Relaxed surfaces of Cs2HfO3 (Cmcm)

Miller indices refer to the conventional cell with roughly a = 11.3 Å, b = 7.8 Å, c = 5.9 Å. A slab's termination, or an adsorbate's site, needn't be the most stable one. Unless it was free, the lattice is the bulk crystal's, which may come from another functional.

A (110) slab (8 Cs, 4 Hf and 12 O atoms), relaxed in r2SCAN with the first 6 atoms held:
24
Lattice="5.8934 0 0 0 6.8605 0 0 0 28.9465" pbc="T T F"
Cs 4.42 1.925 12.499
O 1.473 3.56 13.376
Cs 1.473 0.65 14.366
Cs 4.42 4.972 14.58
O 4.42 2.061 15.57
Cs 1.473 3.697 16.447
Cs 4.42 2.683 8.415
O 4.42 6.827 9.471
Cs 1.473 1.026 10.105
O 2.979 3.954 10.525
O 5.862 3.954 10.525
Hf 4.42 5.463 10.817
Hf 1.473 4.616 11.783
O 0.018 6.091 12.087
O 2.929 6.091 12.087
O 2.964 6.391 16.86
O 5.876 6.391 16.86
Hf 4.42 1.006 17.163
Hf 1.473 0.158 18.129
O 0.032 1.667 18.422
O 2.915 1.667 18.422
Cs 4.42 4.595 18.841
O 1.473 5.654 19.476
Cs 1.473 2.938 20.531

A (100) slab (8 Cs, 4 Hf and 12 O atoms), relaxed in r2SCAN:
24
Lattice="5.8934 0 0 0 7.7382 0 0 0 25.735" pbc="T T F"
Cs 4.42 1.399 8.154
Cs 1.473 6.339 8.154
O 0 3.869 8.762
O 2.947 3.869 8.762
O 1.473 1.296 9.993
Hf 1.473 3.211 10.049
Hf 4.42 4.527 10.049
O 4.42 6.442 9.993
O 0 3.869 11.384
O 2.947 3.869 11.384
Cs 4.42 1.113 11.87
Cs 1.473 6.625 11.87
Cs 1.473 2.756 13.865
Cs 4.42 4.982 13.865
O 0 0 14.351
O 2.947 0 14.351
Hf 4.42 0.658 15.686
O 4.42 2.573 15.742
O 1.473 5.166 15.742
Hf 1.473 7.08 15.686
O 0 0 16.973
O 2.947 0 16.973
Cs 1.473 2.47 17.581
Cs 4.42 5.268 17.581

A (111) slab (12 Cs, 6 Hf and 18 O atoms), relaxed in r2SCAN with the first 14 atoms held:
36
Lattice="6.8605 0 0 2.4963 8.6929 0 0 0 28.8665" pbc="T T F"
Cs 3.068 6.094 12.012
Cs 1.296 1.195 12.522
O 5.766 7.442 12.774
Cs 6.882 4.565 13.423
Hf 7.217 8.606 13.704
O 5.458 1.845 13.927
O 2.931 3.837 14.094
O 8.293 7.448 14.773
O 3.27 0.746 14.94
Hf 4.007 2.679 15.162
Cs 4.343 6.72 15.444
O 5.458 3.843 16.093
Cs 0.572 1.397 16.344
Cs 8.157 5.19 16.855
Cs 4.125 5.878 8.117
O 6.17 3.804 8.194
Cs 7.112 0.921 8.857
O 7.912 6.511 9.507
Hf 7.167 4.645 9.587
O 5.235 8.444 9.872
O 1.397 3.393 10.56
Cs 4.208 2.609 10.797
O 5.755 5.406 10.75
Hf 6.488 7.41 10.842
O 7.908 8.587 11.712
O 3.316 2.697 17.154
Hf 4.736 3.874 18.024
O 5.47 5.878 18.116
Cs 7.017 8.675 18.069
O 2.967 7.892 18.307
O 5.99 2.84 18.995
Hf 4.057 6.639 19.279
O 3.312 4.774 19.36
Cs 1.616 1.67 20.009
Cs 7.1 5.406 20.749
O 5.055 7.481 20.673

A (311) slab (16 Cs, 8 Hf and 24 O atoms), relaxed in r2SCAN with the first 22 atoms held:
48
Lattice="9.0443 0 0 0.5299 9.7125 0 0 0 27.2674" pbc="T T F"
O 4.957 3.799 11.724
Hf 7.018 4.077 11.668
Cs 4.42 6.904 11.823
Cs 0.997 0.432 11.891
O 7.58 8.362 11.933
Cs 4.843 0.729 12.435
O 7.834 2.512 12.393
Cs 1.95 3.97 12.503
O 1.413 7.075 12.602
Hf 8.397 6.797 12.658
O 6.877 5.482 13.195
O 3.333 8.758 14.073
Hf 1.814 7.443 14.609
O 8.797 7.166 14.666
Cs 7.73 0.558 14.765
Cs 4.837 3.799 14.833
O 1.846 2.016 14.874
O 2.63 5.878 15.335
Cs 8.683 4.096 15.376
Cs 5.79 7.336 15.444
O 4.723 0.729 15.543
Hf 2.663 0.451 15.599
O 4.432 2.02 8.212
Cs 5.971 6.642 8.52
O 1.161 0.62 8.604
Cs 0.558 3.543 8.81
Hf 3.058 0.796 8.982
O 3.665 5.069 9.231
Cs 7.105 0.621 9.364
Cs 1.641 7.212 9.412
O 6.564 3.698 9.64
O 4.334 8.84 9.597
Hf 4.535 3.447 9.739
O 3.045 2.093 10.478
O 8.536 5.375 11.115
O 1.674 8.865 16.152
O 6.635 2.435 16.79
Hf 5.145 1.081 17.528
O 3.116 0.83 17.627
O 5.876 5.401 17.671
Cs 2.575 3.908 17.904
Cs 8.57 7.029 17.855
O 6.545 9.172 18.037
Hf 6.622 3.732 18.285
Cs 0.078 0.985 18.458
O 8.52 3.908 18.663
Cs 4.239 7.598 18.747
O 5.248 2.508 19.055

A (312) slab (20 Cs, 10 Hf and 30 O atoms), relaxed in r2SCAN with the first 24 atoms held:
60
Lattice="9.0443 0 0 1.4168 12.8382 0 0 0 26.7417" pbc="T T F"
Hf 2.636 5.135 11.328
Cs 2.923 8.966 11.445
Cs 1.924 0.452 11.496
O 4.697 4.895 11.478
O 9.927 11.314 11.478
O 1.82 3.5 11.876
O 5.914 7.643 12.64
O 3.037 6.248 13.039
Cs 5.81 10.691 13.02
O 8.267 12.667 13.039
Cs 4.811 2.177 13.072
Hf 5.097 6.008 13.189
Hf 9.787 11.343 13.553
Cs 8.657 2.335 13.67
O 6.617 4.683 13.703
Cs 9.074 6.659 13.722
O 2.803 11.102 13.703
O 8.971 9.708 14.101
O 2.603 1.012 14.865
Cs 2.5 4.06 15.245
O 4.957 6.036 15.264
Cs 2.917 8.384 15.297
O 10.187 12.455 15.264
Hf 3.204 12.215 15.414
O 8.672 5.608 8.291
Cs 1.892 10.962 8.307
O 1.953 8.146 8.388
O 3.286 0.318 8.47
Cs 0.795 2.594 8.51
Cs 4.855 7.572 8.477
Hf 1.254 6.408 8.893
Cs 4.769 2.778 9.019
O 2.714 5.071 9.212
O 7.933 11.742 9.171
Hf 5.917 11.907 9.313
O 5.096 10.226 9.771
O 7.863 1.503 10.552
Cs 7.983 8.836 10.676
Cs 7.633 4.538 10.818
O 1.079 6.477 10.872
O 4.919 0.031 10.992
Hf 8.463 12.675 10.977
O 8.549 4.481 15.75
Hf 6.421 4.675 15.765
O 4.761 10.873 15.87
Cs 7.251 12.812 15.923
Cs 6.901 8.514 16.066
O 5.604 3.009 16.19
O 9.788 7.124 16.97
Hf 8.967 5.443 17.428
O 3.126 12.279 17.53
O 6.951 5.608 17.571
Cs 8.698 1.734 17.723
Hf 4.586 10.942 17.849
Cs 3.628 1.918 18.232
O 1.137 4.194 18.272
Cs 10.029 9.778 18.265
Cs 3.948 6.389 18.435
O 3.887 9.204 18.353
O 6.212 11.743 18.451

A (201) slab (12 Cs, 6 Hf and 18 O atoms), relaxed in r2SCAN:
36
Lattice="7.7382 0 0 -3.8691 8.1749 0 0 0 28.015" pbc="T T F"
Cs 5.287 4.131 8.212
O 0.056 5.592 8.664
O 3.887 1.08 8.945
Hf -0.612 7.336 9.205
Cs 1.082 2.469 9.293
O -2.504 7.202 9.341
Cs 2.713 6.2 10.148
Hf 4.511 1.467 10.918
O 3.75 3.367 10.926
O 6.405 1.64 10.965
O 0.048 7.586 11.051
Cs -1.084 4.723 11.742
Cs 1.108 0.125 12.29
O 3.913 1.589 12.892
Hf 3.218 3.536 12.977
O 1.319 3.521 13.091
O 3.876 5.488 13.055
Cs 1.162 6.937 13.7
Cs 6.576 2.206 14.315
O -1.319 5.621 14.924
O 3.863 3.654 14.96
Hf 4.52 5.606 15.038
O 3.825 7.553 15.123
Cs 2.761 0.843 15.725
Cs 1.084 4.419 16.273
O -0.048 1.556 16.964
O 3.989 5.775 17.088
O 1.333 7.502 17.05
Hf 3.227 7.675 17.097
Cs 5.025 2.942 17.867
O 2.504 1.94 18.674
Cs -1.082 6.673 18.722
Hf 0.612 1.806 18.81
O 3.851 8.062 19.07
O -0.056 3.55 19.351
Cs 2.451 5.011 19.803

A (211) slab (24 Cs, 12 Hf and 36 O atoms), relaxed in r2SCAN with the first 32 atoms held:
72
Lattice="9.7269 0 0 2.5854 14.7076 0 0 0 27.4204" pbc="T T F"
Hf 9.131 7.976 11.609
O 10.527 6.452 11.846
Cs 8.748 13.095 11.802
O 11.82 13.806 11.846
O 7.449 2.635 11.962
O 8.742 9.988 11.962
Cs 2.086 10.7 12.006
Hf 8.845 1.111 12.199
O 4.535 1.38 12.524
Cs 5.164 13.716 12.553
O 0.636 1.848 13.09
Cs 2.592 4.219 13.062
Hf 6.053 2.117 13.415
Cs 5.67 7.236 13.608
O 7.449 0.593 13.652
O 8.742 7.947 13.652
O 5.663 4.129 13.768
Cs 8.735 4.84 13.812
O 6.956 11.483 13.768
Hf 8.352 9.959 14.005
O 4.042 10.228 14.33
Cs 2.086 7.857 14.359
O 9.87 10.696 14.896
Cs 11.826 13.067 14.868
Hf 5.56 10.965 15.221
Cs 2.592 1.377 15.414
O 5.663 2.088 15.458
O 6.956 9.441 15.458
O 3.878 5.624 15.574
O 5.171 12.978 15.574
Cs 8.242 13.689 15.618
Hf 5.274 4.1 15.811
O 5.584 11.18 7.937
Cs 2.797 10.439 7.965
O 3.963 14.24 8.386
Cs 8.59 10.872 8.693
Cs 6.436 0.656 8.869
Hf 5.294 12.836 8.854
O 10.729 12.957 9.055
O 6.911 13.555 9.619
O 2.462 5.171 9.701
Hf 2.507 13.835 9.831
Cs 9.279 4.245 9.934
Cs 2.641 1.865 10.009
O 10.554 8.395 10.021
O 9.235 1.111 10.136
O 3.959 12.304 10.235
Hf 2.13 6.909 10.483
Cs 5.513 5.115 10.604
O 7.582 7.149 10.91
Cs 5.7 9.762 10.994
O 3.692 7.543 11.403
O 0.986 4.534 16.017
Cs 8.705 2.314 16.426
O 6.823 4.928 16.511
Cs 8.892 6.961 16.816
Hf 2.548 5.167 16.937
O 3.305 14.479 17.185
O 5.17 10.965 17.285
O 3.851 3.681 17.4
Cs 2.037 10.211 17.411
Cs 5.126 7.831 17.487
Hf 4.756 12.948 17.59
O 2.217 6.906 17.719
O 10.079 13.229 17.802
O 6.261 13.827 18.365
Cs 7.969 11.42 18.551
Hf 11.696 13.948 18.566
Cs 5.815 1.204 18.728
O 3.3 12.544 19.034
O 8.821 0.896 19.483
Cs 1.882 1.637 19.455

A (112) slab (16 Cs, 8 Hf and 24 O atoms), relaxed in r2SCAN with the first 16 atoms held:
48
Lattice="6.8605 0 0 -1.8678 14.0737 0 0 0 26.9941" pbc="T T F"
Cs 3.792 6.662 11.648
Hf 2.14 13.064 11.94
Hf 0.357 5.078 12.378
Cs -1.296 11.481 12.67
O 1.433 3.647 13.038
O 1.094 6.848 13.184
O 3.591 13.885 13.184
Cs 4.343 2.748 13.452
Cs 2.517 9.591 13.542
O 5.766 5.491 13.81
O 1.402 12.528 13.81
O 5.428 8.692 13.956
Cs 1.296 0.859 14.324
Hf -0.357 7.261 14.616
Hf 2.853 13.349 15.054
Cs 3.068 5.678 15.346
Cs 3.223 7.72 7.755
O 1.957 10.589 8.246
O 0.311 3.224 8.559
O 5.236 6.067 8.68
Cs -0.066 12.552 8.653
Hf -0.373 4.79 9.412
Cs 3.059 3.192 9.487
Hf 2.868 10.854 9.895
Cs -0.088 8.513 10.284
O 3.966 9.352 10.378
O 1.082 5.652 10.473
O 3.604 12.635 10.461
Cs 0.008 1.283 10.751
O 5.743 4.192 11.162
O 1.418 11.217 11.213
O 2.859 0.328 11.255
O 4.001 12.011 15.739
O 5.443 1.123 15.781
O 1.117 8.147 15.832
Cs -0.008 11.056 16.243
O 5.779 6.687 16.521
O 1.389 13.779 16.534
O 2.895 2.987 16.616
Cs 0.088 3.826 16.71
Hf 3.992 1.486 17.099
Cs 3.801 9.147 17.507
Hf 0.373 7.55 17.582
O 1.624 6.272 18.314
Cs -1.802 13.861 18.341
O -0.311 9.116 18.435
O 4.903 1.751 18.748
Cs 3.638 4.62 19.239
